Relaxed crystal structures

Hf7Ge16SiO48 (P2), relaxed in r2SCAN:
{"group": "P2", "cell": {"a": 10.112, "b": 9.167, "c": 11.249, "beta": 109.54}, "sites": [["Si", "1a", 0, 0.1033, 0], ["Hf", "1b", 0, 0.1055, 0.5], ["Hf", "1c", 0.5, 0.6064, 0], ["Hf", "1d", 0.5, 0.6062, 0.5], ["Hf", "2e", -0.0022, 0.8981, 0.2395], ["Hf", "2e", 0.4967, 0.3953, 0.2472], ["Ge", "2e", 0.1928, 0.3979, -0.0001], ["Ge", "2e", 0.2001, 0.4221, 0.4986], ["Ge", "2e", 0.2017, 0.5867, 0.2452], ["Ge", "2e", 0.1983, 0.5761, 0.755], ["Ge", "2e", 0.7052, 0.9177, -0.0055], ["Ge", "2e", 0.7055, 0.9196, 0.5068], ["Ge", "2e", 0.6983, 0.0781, 0.2497], ["Ge", "2e", 0.7153, 0.0951, 0.7608], ["O", "2e", 0.0981, 0.0721, 0.1674], ["O", "2e", 0.116, 0.0616, 0.6911], ["O", "2e", 0.1091, 0.9364, 0.4331], ["O", "2e", 0.108, 0.9453, 0.9543], ["O", "2e", 0.6147, 0.5614, 0.188], ["O", "2e", 0.6126, 0.5686, 0.6934], ["O", "2e", 0.6137, 0.4374, 0.4394], ["O", "2e", 0.6204, 0.4277, 0.9448], ["O", "2e", 0.1325, 0.5022, 0.3506], ["O", "2e", 0.131, 0.4641, 0.8457], ["O", "2e", 0.1325, 0.5185, 0.5993], ["O", "2e", 0.1294, 0.5048, 0.0979], ["O", "2e", 0.6339, 0.9854, 0.354], ["O", "2e", 0.63, 1.0042, 0.8502], ["O", "2e", 0.6473, 0.0239, 0.6089], ["O", "2e", 0.6362, -0.0008, 0.1014], ["O", "2e", 0.1269, 0.22, 0.987], ["O", "2e", 0.145, 0.2423, 0.4885], ["O", "2e", 0.1491, 0.7681, 0.2305], ["O", "2e", 0.146, 0.7555, 0.7604], ["O", "2e", 0.6454, 0.7384, 0.9803], ["O", "2e", 0.6499, 0.7411, 0.4992], ["O", "2e", 0.6403, 0.2562, 0.2389], ["O", "2e", 0.6628, 0.2751, 0.746]]}

GaHf7Ge15AsO48 (P1), relaxed in r2SCAN:
{"group": "P1", "cell": {"a": 10.116, "b": 9.196, "c": 11.264, "alpha": 89.99, "beta": 109.64, "gamma": 90.15}, "sites": [["As", "1a", 0.0015, 0.0985, 0.0055], ["Hf", "1a", -0.0009, 0.1068, 0.508], ["Hf", "1a", 0.5001, 0.6063, -0.0021], ["Hf", "1a", 0.5004, 0.6077, 0.4953], ["Hf", "1a", 0.9981, 0.8964, 0.2513], ["Hf", "1a", 0.0043, 0.898, 0.7665], ["Hf", "1a", 0.4974, 0.3942, 0.2445], ["Hf", "1a", 0.5012, 0.3954, 0.7466], ["Ge", "1a", 0.1948, 0.4042, -0.0022], ["Ge", "1a", 0.807, 0.4024, -0.0037], ["Ge", "1a", 0.1969, 0.4267, 0.4969], ["Ge", "1a", 0.7987, 0.4174, 0.5004], ["Ge", "1a", 0.202, 0.5891, 0.2433], ["Ge", "1a", 0.8001, 0.5851, 0.7507], ["Ge", "1a", 0.2005, 0.5794, 0.7542], ["Ge", "1a", 0.8038, 0.5722, 0.2455], ["Ge", "1a", 0.6992, 0.9177, 1.0015], ["Ga", "1a", 0.3025, 0.9165, 0.0189], ["Ge", "1a", 0.705, 0.9151, 0.5134], ["Ge", "1a", 0.2976, 0.9249, 0.5041], ["Ge", "1a", 0.695, 0.0756, 0.2578], ["Ge", "1a", 0.3029, 0.0798, 0.761], ["Ge", "1a", 0.7044, 0.0915, 0.7615], ["Ge", "1a", 0.2917, 0.0963, 0.2526], ["O", "1a", 0.0993, 0.0757, 0.1796], ["O", "1a", 0.8929, 0.0735, 0.8307], ["O", "1a", 0.1154, 0.0628, 0.6973], ["O", "1a", 0.8811, 0.0584, 0.3174], ["O", "1a", 0.1105, 0.9366, 0.4422], ["O", "1a", 0.8893, 0.9374, 0.5749], ["O", "1a", 0.0991, 0.9495, 0.9609], ["O", "1a", 0.8885, 0.9449, 0.0556], ["O", "1a", 0.6176, 0.5578, 0.1864], ["O", "1a", 0.3869, 0.5609, 0.8089], ["O", "1a", 0.6145, 0.5673, 0.6887], ["O", "1a", 0.3876, 0.5696, 0.303], ["O", "1a", 0.6131, 0.4363, 0.4367], ["O", "1a", 0.3836, 0.4426, 0.556], ["O", "1a", 0.6218, 0.4246, 0.9388], ["O", "1a", 0.3813, 0.4245, 0.0525], ["O", "1a", 0.1327, 0.4986, 0.3456], ["O", "1a", 0.8697, 0.5103, 0.6421], ["O", "1a", 0.1343, 0.4592, 0.8407], ["O", "1a", 0.8731, 0.4789, 0.1454], ["O", "1a", 0.1354, 0.5349, 0.595], ["O", "1a", 0.8707, 0.4945, 0.394], ["O", "1a", 0.1306, 0.5129, 0.0929], ["O", "1a", 0.8741, 0.4884, 0.8912], ["O", "1a", 0.6308, 1.0043, 0.371], ["O", "1a", 0.363, 0.9694, 0.6626], ["O", "1a", 0.6277, 0.0227, 0.867], ["O", "1a", 0.3725, -0.0138, 0.1765], ["O", "1a", 0.6381, -0.0083, 0.6231], ["O", "1a", 0.3466, 0.0538, 0.4129], ["O", "1a", 0.6342, 0.978, 0.1178], ["O", "1a", 0.3633, 0.0247, 0.914], ["O", "1a", 0.1285, 0.2236, 0.988], ["O", "1a", 0.87, 0.2198, 0.0218], ["O", "1a", 0.1354, 0.2504, 0.4923], ["O", "1a", 0.85, 0.2373, 0.5208], ["O", "1a", 0.1456, 0.7683, 0.234], ["O", "1a", 0.8543, 0.7648, 0.7751], ["O", "1a", 0.1466, 0.756, 0.7665], ["O", "1a", 0.8569, 0.7524, 0.2529], ["O", "1a", 0.6492, 0.737, 0.9775], ["O", "1a", 0.3584, 0.7308, 0.0164], ["O", "1a", 0.6558, 0.7349, 0.4915], ["O", "1a", 0.3586, 0.7517, 0.495], ["O", "1a", 0.6389, 0.2537, 0.2346], ["O", "1a", 0.3568, 0.257, 0.7498], ["O", "1a", 0.6547, 0.2701, 0.7323], ["O", "1a", 0.3364, 0.2776, 0.2513]]}

AlHf7Ge15O44(AsO4) (P1), relaxed in r2SCAN:
{"group": "P1", "cell": {"a": 10.132, "b": 9.215, "c": 11.22, "alpha": 90.12, "beta": 109.43, "gamma": 90.1}, "sites": [["Al", "1a", 0.9974, 0.0993, -0.0008], ["Hf", "1a", 0.0004, 0.104, 0.4981], ["Hf", "1a", 0.5026, 0.6117, 0.0019], ["Hf", "1a", 0.4998, 0.6079, 0.5052], ["Hf", "1a", 0.9973, 0.8986, 0.2377], ["Hf", "1a", -0.0003, 0.9001, 0.7572], ["Hf", "1a", 0.5013, 0.3933, 0.2559], ["Hf", "1a", 0.5027, 0.3933, 0.7561], ["As", "1a", 0.1976, 0.4015, 0.0048], ["Ge", "1a", 0.804, 0.4007, 0.0032], ["Ge", "1a", 0.2016, 0.4149, 0.5022], ["Ge", "1a", 0.8023, 0.4231, 0.5059], ["Ge", "1a", 0.2031, 0.5855, 0.2529], ["Ge", "1a", 0.7967, 0.5893, 0.7586], ["Ge", "1a", 0.1985, 0.5781, 0.7554], ["Ge", "1a", 0.7998, 0.5811, 0.2487], ["Ge", "1a", 0.7033, 0.9236, 0.9915], ["Ge", "1a", 0.2959, 0.9165, 0.0024], ["Ge", "1a", 0.7024, 0.9225, 0.5026], ["Ge", "1a", 0.295, 0.9172, 0.4924], ["Ge", "1a", 0.6995, 0.0799, 0.2469], ["Ge", "1a", 0.3032, 0.076, 0.7492], ["Ge", "1a", 0.7146, 0.0966, 0.7547], ["Ge", "1a", 0.2893, 0.0898, 0.2415], ["O", "1a", 0.1057, 0.0682, 0.1755], ["O", "1a", 0.8979, 0.0724, 0.8197], ["O", "1a", 0.1178, 0.0591, 0.6885], ["O", "1a", 0.8847, 0.0623, 0.3069], ["O", "1a", 0.1104, 0.9359, 0.4322], ["O", "1a", 0.8879, 0.9381, 0.5627], ["O", "1a", 0.1123, 0.9459, 0.9475], ["O", "1a", 0.8882, 0.9415, 0.0471], ["O", "1a", 0.6122, 0.5611, 0.1898], ["O", "1a", 0.3829, 0.5605, 0.8148], ["O", "1a", 0.6111, 0.5695, 0.6969], ["O", "1a", 0.3871, 0.5661, 0.3104], ["O", "1a", 0.6154, 0.4384, 0.4449], ["O", "1a", 0.3859, 0.4371, 0.564], ["O", "1a", 0.6169, 0.433, 0.9469], ["O", "1a", 0.3763, 0.4273, 0.0582], ["O", "1a", 0.1322, 0.4987, 0.3553], ["O", "1a", 0.8669, 0.4965, 0.6571], ["O", "1a", 0.1329, 0.4787, 0.8603], ["O", "1a", 0.8669, 0.4702, 0.1575], ["O", "1a", 0.1301, 0.4973, 0.6079], ["O", "1a", 0.8643, 0.5274, 0.4059], ["O", "1a", 0.1334, 0.4973, 0.1028], ["O", "1a", 0.8665, 0.5162, 0.909], ["O", "1a", 0.6348, 0.9786, 0.3463], ["O", "1a", 0.3688, 0.9905, 0.6424], ["O", "1a", 0.631, -0.0013, 0.8423], ["O", "1a", 0.3715, 0.0079, 0.1446], ["O", "1a", 0.6429, 0.0344, 0.5988], ["O", "1a", 0.3616, 0.0081, 0.3891], ["O", "1a", 0.6336, 0.0139, 0.094], ["O", "1a", 0.3677, -0.0117, 0.8933], ["O", "1a", 0.1435, 0.2311, 0.9902], ["O", "1a", 0.8644, 0.2266, 0.0085], ["O", "1a", 0.1497, 0.2356, 0.4863], ["O", "1a", 0.8603, 0.2462, 0.5103], ["O", "1a", 0.1446, 0.7615, 0.2282], ["O", "1a", 0.8495, 0.7688, 0.7666], ["O", "1a", 0.1411, 0.7536, 0.7517], ["O", "1a", 0.8514, 0.7594, 0.2438], ["O", "1a", 0.6414, 0.7455, 0.9823], ["O", "1a", 0.3523, 0.7364, 0.0207], ["O", "1a", 0.6444, 0.7456, 0.5006], ["O", "1a", 0.3454, 0.7368, 0.5044], ["O", "1a", 0.6437, 0.2577, 0.2442], ["O", "1a", 0.359, 0.2548, 0.7658], ["O", "1a", 0.6582, 0.2748, 0.7451], ["O", "1a", 0.3457, 0.2692, 0.262]]}

NiHf7Ge16O48 (P2), relaxed in r2SCAN:
{"group": "P2", "cell": {"a": 10.126, "b": 9.184, "c": 11.261, "beta": 109.57}, "sites": [["Ni", "1a", 0, 0.0902, 0], ["Hf", "1b", 0, 0.1051, 0.5], ["Hf", "1c", 0.5, 0.6059, 0], ["Hf", "1d", 0.5, 0.6069, 0.5], ["Hf", "2e", 0.9985, 0.8972, 0.2411], ["Hf", "2e", 0.4979, 0.3962, 0.2477], ["Ge", "2e", 0.193, 0.3982, 0.0006], ["Ge", "2e", 0.2002, 0.4209, 0.499], ["Ge", "2e", 0.2015, 0.5856, 0.2458], ["Ge", "2e", 0.1975, 0.5759, 0.7546], ["Ge", "2e", 0.7022, 0.9184, 0.9942], ["Ge", "2e", 0.7047, 0.9204, 0.5061], ["Ge", "2e", 0.6985, 0.0793, 0.2498], ["Ge", "2e", 0.7137, 0.0963, 0.7601], ["O", "2e", 0.0995, 0.0755, 0.1763], ["O", "2e", 0.1163, 0.0606, 0.6907], ["O", "2e", 0.1099, 0.936, 0.4342], ["O", "2e", 0.1098, 0.9345, 0.9539], ["O", "2e", 0.6157, 0.5615, 0.188], ["O", "2e", 0.6128, 0.5686, 0.6931], ["O", "2e", 0.6141, 0.4382, 0.4395], ["O", "2e", 0.6203, 0.4296, 0.944], ["O", "2e", 0.1327, 0.5014, 0.3514], ["O", "2e", 0.1302, 0.4679, 0.8476], ["O", "2e", 0.132, 0.5155, 0.5999], ["O", "2e", 0.1286, 0.5016, 0.0995], ["O", "2e", 0.6333, 0.987, 0.3536], ["O", "2e", 0.6298, 0.0034, 0.8493], ["O", "2e", 0.6463, 0.0238, 0.6083], ["O", "2e", 0.635, 1.0006, 0.1014], ["O", "2e", 0.1417, 0.2136, 0.9862], ["O", "2e", 0.1452, 0.2415, 0.4887], ["O", "2e", 0.1482, 0.7663, 0.2311], ["O", "2e", 0.1455, 0.7555, 0.7574], ["O", "2e", 0.6436, 0.7394, 0.9802], ["O", "2e", 0.6488, 0.7422, 0.4983], ["O", "2e", 0.6414, 0.2574, 0.2388], ["O", "2e", 0.6591, 0.275, 0.7434]]}

Hf7Ge15O40(BO4)(AsO4) (P1), no spin, relaxed in r2SCAN:
{"group": "P1", "cell": {"a": 10.261, "b": 9.205, "c": 11.121, "alpha": 88.99, "beta": 110.16, "gamma": 90.05}, "sites": [["B", "1a", 0.9163, 0.09, 0.0089], ["Hf", "1a", -0.0043, 0.1027, 0.5041], ["Hf", "1a", 0.5084, 0.6067, 0.0008], ["Hf", "1a", 0.4994, 0.6178, 0.4997], ["Hf", "1a", 1.008, 0.912, 0.2415], ["Hf", "1a", 0.0074, 0.8955, 0.7753], ["Hf", "1a", 0.5031, 0.3931, 0.2586], ["Hf", "1a", 0.5015, 0.3941, 0.7514], ["As", "1a", 0.2146, 0.4057, 0.0048], ["Ge", "1a", 0.7991, 0.3979, 0.0045], ["Ge", "1a", 0.2004, 0.4122, 0.4961], ["Ge", "1a", 0.8034, 0.4258, 0.5073], ["Ge", "1a", 0.2036, 0.5894, 0.2443], ["Ge", "1a", 0.7962, 0.5887, 0.7584], ["Ge", "1a", 0.1985, 0.5776, 0.7477], ["Ge", "1a", 0.8078, 0.5867, 0.2484], ["Ge", "1a", 0.6786, 0.9223, 0.9956], ["Ge", "1a", 0.3102, 0.911, 0.0052], ["Ge", "1a", 0.7091, 0.92, 0.5171], ["Ge", "1a", 0.2738, 0.9345, 0.4743], ["Ge", "1a", 0.6943, 0.0766, 0.2539], ["Ge", "1a", 0.3031, 0.0777, 0.7446], ["Ge", "1a", 0.7144, 0.0979, 0.7704], ["Ge", "1a", 0.2387, 0.1254, 0.1781], ["O", "1a", 0.0517, 0.0825, 0.1185], ["O", "1a", 0.8967, 0.0682, 0.8639], ["O", "1a", 0.1195, 0.0604, 0.6981], ["O", "1a", 0.8786, 0.0635, 0.3089], ["O", "1a", 0.0931, 0.9172, 0.448], ["O", "1a", 0.8899, 0.9438, 0.5761], ["O", "1a", 0.1311, 0.9104, 0.9518], ["O", "1a", 0.8602, 0.9539, 0.0507], ["O", "1a", 0.6222, 0.56, 0.1921], ["O", "1a", 0.3824, 0.5628, 0.81], ["O", "1a", 0.6111, 0.5718, 0.6954], ["O", "1a", 0.3871, 0.5712, 0.3058], ["O", "1a", 0.6172, 0.4431, 0.4466], ["O", "1a", 0.3831, 0.4456, 0.5583], ["O", "1a", 0.6159, 0.4298, 0.9445], ["O", "1a", 0.3899, 0.4355, 0.0591], ["O", "1a", 0.1345, 0.4931, 0.3444], ["O", "1a", 0.8693, 0.503, 0.6573], ["O", "1a", 0.1411, 0.4634, 0.8519], ["O", "1a", 0.8695, 0.4689, 0.157], ["O", "1a", 0.1313, 0.5018, 0.5982], ["O", "1a", 0.8702, 0.5237, 0.4062], ["O", "1a", 0.1412, 0.5064, 0.0908], ["O", "1a", 0.8681, 0.4937, 0.9041], ["O", "1a", 0.6306, 0.9942, 0.3645], ["O", "1a", 0.3587, 1.0157, 0.6208], ["O", "1a", 0.613, 0.0164, 0.8506], ["O", "1a", 0.3591, 0.0118, 0.1448], ["O", "1a", 0.6509, 0.0198, 0.6199], ["O", "1a", 0.2274, 0.0249, 0.3221], ["O", "1a", 0.6144, -0.0119, 0.1099], ["O", "1a", 0.3742, -0.0239, 0.8861], ["O", "1a", 0.1838, 0.2298, 1.0098], ["O", "1a", 0.8314, 0.2119, 0.0141], ["O", "1a", 0.1424, 0.2353, 0.488], ["O", "1a", 0.8575, 0.2464, 0.5162], ["O", "1a", 0.133, 0.7603, 0.2175], ["O", "1a", 0.8526, 0.7668, 0.7786], ["O", "1a", 0.1318, 0.7483, 0.7431], ["O", "1a", 0.8615, 0.7636, 0.2416], ["O", "1a", 0.6447, 0.7392, 0.9744], ["O", "1a", 0.3744, 0.735, 0.0334], ["O", "1a", 0.6569, 0.7407, 0.5044], ["O", "1a", 0.3603, 0.7697, 0.4852], ["O", "1a", 0.6379, 0.2555, 0.2387], ["O", "1a", 0.361, 0.256, 0.7655], ["O", "1a", 0.6576, 0.2767, 0.7414], ["O", "1a", 0.3397, 0.2756, 0.2556]]}

AlHf7Ge15O44(AsO4) (P1), no spin, relaxed in r2SCAN:
{"group": "P1", "cell": {"a": 10.108, "b": 9.19, "c": 11.288, "alpha": 90, "beta": 109.64, "gamma": 90.07}, "sites": [["As", "1a", 0.0026, 0.0971, 0.0027], ["Hf", "1a", -0.0005, 0.1063, 0.5044], ["Hf", "1a", 0.4964, 0.6099, 0], ["Hf", "1a", 0.5005, 0.6063, 0.4985], ["Hf", "1a", 0.9981, 0.8966, 0.2479], ["Hf", "1a", 0.0051, 0.8982, 0.7632], ["Hf", "1a", 0.4972, 0.395, 0.2465], ["Hf", "1a", 0.5017, 0.3956, 0.7508], ["Ge", "1a", 0.1939, 0.4049, 0.0001], ["Ge", "1a", 0.8061, 0.4016, -0.0021], ["Ge", "1a", 0.1984, 0.4238, 0.4979], ["Ge", "1a", 0.7991, 0.4195, 0.5013], ["Ge", "1a", 0.2024, 0.5889, 0.2457], ["Ge", "1a", 0.7996, 0.5862, 0.7529], ["Ge", "1a", 0.199, 0.5768, 0.7545], ["Ge", "1a", 0.8022, 0.5728, 0.2452], ["Ge", "1a", 0.7004, 0.9167, 0.9984], ["Al", "1a", 0.2994, 0.917, 0.0128], ["Ge", "1a", 0.7051, 0.9158, 0.5103], ["Ge", "1a", 0.2968, 0.9231, 0.4996], ["Ge", "1a", 0.6955, 0.076, 0.2545], ["Ge", "1a", 0.3028, 0.078, 0.7574], ["Ge", "1a", 0.7062, 0.0924, 0.7597], ["Ge", "1a", 0.2918, 0.0948, 0.2465], ["O", "1a", 0.0989, 0.0752, 0.1764], ["O", "1a", 0.8951, 0.0729, 0.8288], ["O", "1a", 0.115, 0.0629, 0.693], ["O", "1a", 0.8816, 0.0586, 0.314], ["O", "1a", 0.11, 0.9359, 0.4386], ["O", "1a", 0.8897, 0.937, 0.5714], ["O", "1a", 0.1046, 0.9491, 0.9584], ["O", "1a", 0.8902, 0.9429, 0.0514], ["O", "1a", 0.6157, 0.5597, 0.1874], ["O", "1a", 0.3856, 0.5611, 0.8114], ["O", "1a", 0.6139, 0.568, 0.6918], ["O", "1a", 0.3879, 0.5692, 0.3057], ["O", "1a", 0.6131, 0.4363, 0.4385], ["O", "1a", 0.3848, 0.4403, 0.5591], ["O", "1a", 0.6208, 0.425, 0.9417], ["O", "1a", 0.3802, 0.427, 0.0548], ["O", "1a", 0.1327, 0.5023, 0.3494], ["O", "1a", 0.8685, 0.5053, 0.6463], ["O", "1a", 0.1317, 0.4632, 0.8444], ["O", "1a", 0.8711, 0.4689, 0.1505], ["O", "1a", 0.1332, 0.5236, 0.598], ["O", "1a", 0.8688, 0.506, 0.3975], ["O", "1a", 0.1291, 0.5094, 0.0972], ["O", "1a", 0.8731, 0.4958, 0.8967], ["O", "1a", 0.6308, 0.9935, 0.3628], ["O", "1a", 0.3649, 0.9775, 0.6551], ["O", "1a", 0.6279, 0.014, 0.8599], ["O", "1a", 0.3662, -0.0052, 0.1593], ["O", "1a", 0.64, 0.0041, 0.6159], ["O", "1a", 0.35, 0.0415, 0.4038], ["O", "1a", 0.6349, 0.9882, 0.1103], ["O", "1a", 0.3551, 0.0072, 0.9044], ["O", "1a", 0.1289, 0.2236, 0.9866], ["O", "1a", 0.8689, 0.2182, 0.0172], ["O", "1a", 0.1394, 0.246, 0.4887], ["O", "1a", 0.8519, 0.2394, 0.5163], ["O", "1a", 0.1477, 0.7689, 0.2335], ["O", "1a", 0.8542, 0.7663, 0.7728], ["O", "1a", 0.145, 0.7546, 0.7611], ["O", "1a", 0.8559, 0.7525, 0.2462], ["O", "1a", 0.6483, 0.7364, 0.9795], ["O", "1a", 0.3556, 0.7374, 0.0176], ["O", "1a", 0.6544, 0.7358, 0.496], ["O", "1a", 0.3555, 0.7472, 0.4976], ["O", "1a", 0.6393, 0.2544, 0.2377], ["O", "1a", 0.358, 0.2565, 0.7556], ["O", "1a", 0.6571, 0.272, 0.7377], ["O", "1a", 0.3366, 0.2771, 0.2529]]}

AlHf6Ge16AsO48 (P1), no spin, relaxed in r2SCAN:
{"group": "P1", "cell": {"a": 10.069, "b": 9.092, "c": 11.205, "alpha": 89.85, "beta": 109.49, "gamma": 90}, "sites": [["Al", "1a", 0.9998, 0.1019, 0.0076], ["Hf", "1a", -0.0011, 0.1035, 0.4971], ["Hf", "1a", 0.5008, 0.605, 0.0018], ["Hf", "1a", 0.4982, 0.6063, 0.4982], ["As", "1a", 0.9996, 0.9057, 0.2419], ["Hf", "1a", 0.0003, 0.8988, 0.7631], ["Hf", "1a", 0.5003, 0.3967, 0.2496], ["Hf", "1a", 0.5027, 0.3961, 0.753], ["Ge", "1a", 0.1954, 0.4019, 0.0068], ["Ge", "1a", 0.8041, 0.3999, 0.0045], ["Ge", "1a", 0.2026, 0.4149, 0.4972], ["Ge", "1a", 0.8052, 0.4322, 0.4991], ["Ge", "1a", 0.1943, 0.5955, 0.2465], ["Ge", "1a", 0.7978, 0.5856, 0.7564], ["Ge", "1a", 0.1951, 0.5704, 0.7542], ["Ge", "1a", 0.8076, 0.5965, 0.2465], ["Ge", "1a", 0.7092, 0.9116, 1.0044], ["Ge", "1a", 0.2952, 0.9198, 0.0084], ["Ge", "1a", 0.7005, 0.9287, 0.507], ["Ge", "1a", 0.2875, 0.9076, 0.4914], ["Ge", "1a", 0.7026, 0.0844, 0.245], ["Ge", "1a", 0.2986, 0.0749, 0.7499], ["Ge", "1a", 0.7154, 0.0938, 0.7645], ["Ge", "1a", 0.2888, 0.09, 0.2516], ["O", "1a", 0.0994, 0.0609, 0.1971], ["O", "1a", 0.8992, 0.0715, 0.8305], ["O", "1a", 0.112, 0.063, 0.6889], ["O", "1a", 0.8921, 0.0597, 0.2975], ["O", "1a", 0.0978, 0.9268, 0.4196], ["O", "1a", 0.8867, 0.9404, 0.5666], ["O", "1a", 0.11, 0.9403, 0.9554], ["O", "1a", 0.8992, 0.9332, 0.0696], ["O", "1a", 0.6205, 0.5745, 0.1942], ["O", "1a", 0.3833, 0.5613, 0.8118], ["O", "1a", 0.6113, 0.57, 0.6917], ["O", "1a", 0.3817, 0.5746, 0.3037], ["O", "1a", 0.6175, 0.4421, 0.4394], ["O", "1a", 0.3884, 0.4326, 0.5577], ["O", "1a", 0.6165, 0.4284, 0.9469], ["O", "1a", 0.3838, 0.4316, 0.0609], ["O", "1a", 0.129, 0.4974, 0.3486], ["O", "1a", 0.8696, 0.5008, 0.6515], ["O", "1a", 0.1338, 0.4537, 0.8478], ["O", "1a", 0.8735, 0.4911, 0.1509], ["O", "1a", 0.1315, 0.5029, 0.6003], ["O", "1a", 0.8712, 0.5416, 0.404], ["O", "1a", 0.1318, 0.5282, 0.0933], ["O", "1a", 0.8694, 0.4999, 0.9019], ["O", "1a", 0.6393, 1.0079, 0.3577], ["O", "1a", 0.3515, 0.9618, 0.6485], ["O", "1a", 0.6376, -0.0055, 0.8573], ["O", "1a", 0.3676, -0.0047, 0.1584], ["O", "1a", 0.6393, 0.0271, 0.6106], ["O", "1a", 0.3629, 0.0138, 0.4029], ["O", "1a", 0.6292, -0.0072, 0.1036], ["O", "1a", 0.3634, 0.011, 0.9039], ["O", "1a", 0.1451, 0.2233, 1.0192], ["O", "1a", 0.86, 0.2202, 0.0222], ["O", "1a", 0.1506, 0.2318, 0.4836], ["O", "1a", 0.859, 0.2511, 0.4975], ["O", "1a", 0.1321, 0.7815, 0.2296], ["O", "1a", 0.8464, 0.769, 0.7697], ["O", "1a", 0.1388, 0.75, 0.7548], ["O", "1a", 0.8671, 0.7828, 0.2565], ["O", "1a", 0.6562, 0.7301, 0.9883], ["O", "1a", 0.3569, 0.7408, 0.0173], ["O", "1a", 0.6394, 0.7505, 0.4924], ["O", "1a", 0.3342, 0.7258, 0.4964], ["O", "1a", 0.6489, 0.266, 0.2308], ["O", "1a", 0.3586, 0.252, 0.7517], ["O", "1a", 0.6624, 0.2749, 0.7499], ["O", "1a", 0.3503, 0.2693, 0.269]]}

AlHf8Ge14O44(AsO4) (P1), no spin, relaxed in r2SCAN:
{"group": "P1", "cell": {"a": 10.18, "b": 9.298, "c": 11.296, "alpha": 90.08, "beta": 109.46, "gamma": 90.17}, "sites": [["Hf", "1a", 0.9974, 0.0993, -0.0008], ["Hf", "1a", 0.001, 0.1014, 0.4992], ["Hf", "1a", 0.4968, 0.6034, -0.0021], ["Hf", "1a", 0.4987, 0.5998, 0.5049], ["Hf", "1a", 0.9973, 0.8883, 0.2476], ["Hf", "1a", 0.0014, 0.8862, 0.7482], ["Hf", "1a", 0.5032, 0.3873, 0.2577], ["Hf", "1a", 0.4955, 0.391, 0.7543], ["As", "1a", 0.201, 0.4115, 0.004], ["Ge", "1a", 0.7983, 0.4151, 0.0025], ["Ge", "1a", 0.2, 0.4074, 0.5048], ["Ge", "1a", 0.8035, 0.4174, 0.5055], ["Ge", "1a", 0.2019, 0.5761, 0.2569], ["Ge", "1a", 0.7956, 0.5849, 0.7538], ["Al", "1a", 0.1988, 0.5751, 0.7519], ["Ge", "1a", 0.7949, 0.5804, 0.2507], ["Ge", "1a", 0.6971, 0.9157, 0.9954], ["Ge", "1a", 0.298, 0.9087, -0.0007], ["Ge", "1a", 0.7, 0.9147, 0.5006], ["Ge", "1a", 0.2956, 0.9064, 0.4966], ["Ge", "1a", 0.7009, 0.0769, 0.2493], ["Ge", "1a", 0.3011, 0.0707, 0.7483], ["Ge", "1a", 0.7026, 0.0867, 0.7489], ["Ge", "1a", 0.2999, 0.0766, 0.2498], ["O", "1a", 0.115, 0.0552, 0.1885], ["O", "1a", 0.8867, 0.0635, 0.8107], ["O", "1a", 0.116, 0.056, 0.6883], ["O", "1a", 0.8855, 0.0579, 0.3085], ["O", "1a", 0.1116, 0.9289, 0.4368], ["O", "1a", 0.8848, 0.9331, 0.5583], ["O", "1a", 0.1146, 0.937, 0.9395], ["O", "1a", 0.883, 0.9354, 0.0568], ["O", "1a", 0.6105, 0.5544, 0.1895], ["O", "1a", 0.3837, 0.5529, 0.8159], ["O", "1a", 0.6115, 0.561, 0.6944], ["O", "1a", 0.3854, 0.5564, 0.312], ["O", "1a", 0.6169, 0.4338, 0.4445], ["O", "1a", 0.386, 0.4295, 0.5624], ["O", "1a", 0.6144, 0.4317, 0.9457], ["O", "1a", 0.3793, 0.428, 0.0632], ["O", "1a", 0.1323, 0.4821, 0.3541], ["O", "1a", 0.8661, 0.4875, 0.6567], ["O", "1a", 0.139, 0.4862, 0.8646], ["O", "1a", 0.8666, 0.4841, 0.1544], ["O", "1a", 0.135, 0.4877, 0.6096], ["O", "1a", 0.8638, 0.5191, 0.4043], ["O", "1a", 0.1345, 0.4936, 0.1055], ["O", "1a", 0.8653, 0.5161, 0.9054], ["O", "1a", 0.6334, 0.9783, 0.347], ["O", "1a", 0.3676, 0.9827, 0.6443], ["O", "1a", 0.6326, -0.0128, 0.8454], ["O", "1a", 0.3676, -0.0032, 0.1429], ["O", "1a", 0.6356, 0.0217, 0.5958], ["O", "1a", 0.3668, -0.0094, 0.3937], ["O", "1a", 0.633, 0.013, 0.0962], ["O", "1a", 0.3687, -0.013, 0.8937], ["O", "1a", 0.1521, 0.2387, 0.9946], ["O", "1a", 0.8608, 0.2407, 0.0111], ["O", "1a", 0.151, 0.227, 0.4862], ["O", "1a", 0.8606, 0.2416, 0.5096], ["O", "1a", 0.1394, 0.7498, 0.2347], ["O", "1a", 0.8468, 0.763, 0.7602], ["O", "1a", 0.1389, 0.7495, 0.744], ["O", "1a", 0.8472, 0.7584, 0.2536], ["O", "1a", 0.6403, 0.7391, 0.9881], ["O", "1a", 0.3514, 0.7311, 0.0194], ["O", "1a", 0.6406, 0.7394, 0.4964], ["O", "1a", 0.3457, 0.7277, 0.5069], ["O", "1a", 0.6462, 0.2539, 0.2449], ["O", "1a", 0.3586, 0.247, 0.7648], ["O", "1a", 0.649, 0.2633, 0.7464], ["O", "1a", 0.3556, 0.2542, 0.2663]]}
